Relaxed crystal structures

AcAlI (P-3m1), relaxed in r2SCAN+rVV10:
{"group": "P-3m1", "cell": {"a": 4.507, "c": 12.306}, "sites": [["Al", "2d", "1/3", "2/3", 0.0105], ["Ac", "2c", 0, 0, 0.1862], ["I", "2d", "1/3", "2/3", 0.636]]}

BaTeI (P4/nmm), relaxed in r2SCAN+rVV10:
{"group": "P4/nmm", "origin": 2, "cell": {"a": 4.82, "c": 9.93}, "sites": [["Te", "2a", 0.75, 0.25, 0], ["Ba", "2c", 0.25, 0.25, 0.2569], ["I", "2c", 0.25, 0.25, 0.6265]]}

BaPbI (P4/nmm), relaxed in r2SCAN+rVV10:
{"group": "P4/nmm", "origin": 2, "cell": {"a": 4.614, "c": 11.022}, "sites": [["Pb", "2a", 0.75, 0.25, 0], ["Ba", "2c", 0.25, 0.25, 0.268], ["I", "2c", 0.25, 0.25, 0.6129]]}

BaBiI (P4/nmm), relaxed in r2SCAN+rVV10:
{"group": "P4/nmm", "origin": 2, "cell": {"a": 4.693, "c": 10.557}, "sites": [["Bi", "2a", 0.75, 0.25, 0], ["Ba", "2c", 0.25, 0.25, 0.268], ["I", "2c", 0.25, 0.25, 0.6196]]}

SrBiI (P4/nmm), relaxed in r2SCAN+rVV10:
{"group": "P4/nmm", "origin": 2, "cell": {"a": 4.586, "c": 10.054}, "sites": [["Bi", "2a", 0.75, 0.25, 0], ["Sr", "2c", 0.25, 0.25, 0.2674], ["I", "2c", 0.25, 0.25, 0.6213]]}

CaBiI (P4/nmm), relaxed in r2SCAN+rVV10:
{"group": "P4/nmm", "origin": 2, "cell": {"a": 4.484, "c": 9.65}, "sites": [["Bi", "2a", 0.75, 0.25, 0], ["Ca", "2c", 0.25, 0.25, 0.2668], ["I", "2c", 0.25, 0.25, 0.6219]]}

SrBiI (P21/m), relaxed in r2SCAN+rVV10:
{"group": "P2_1/m", "cell": {"a": 4.631, "b": 4.568, "c": 10.04, "beta": 89.58}, "sites": [["Bi", "2e", 0.7745, 0.25, 0.003], ["Sr", "2e", 0.2564, 0.25, 0.2677], ["I", "2e", 0.2474, 0.25, 0.6212]]}

CaBiI (P21/m), relaxed in r2SCAN+rVV10:
{"group": "P2_1/m", "cell": {"a": 4.517, "b": 4.49, "c": 9.607, "beta": 89.94}, "sites": [["Bi", "2e", 0.7682, 0.25, 0.0033], ["Ca", "2e", 0.2548, 0.25, 0.2678], ["I", "2e", 0.2491, 0.25, 0.6217]]}

CaTeI (P4/nmm), relaxed in r2SCAN+rVV10:
{"group": "P4/nmm", "origin": 2, "cell": {"a": 4.617, "c": 9.023}, "sites": [["Te", "2a", 0.75, 0.25, 0], ["Ca", "2c", 0.25, 0.25, 0.2537], ["I", "2c", 0.25, 0.25, 0.6244]]}
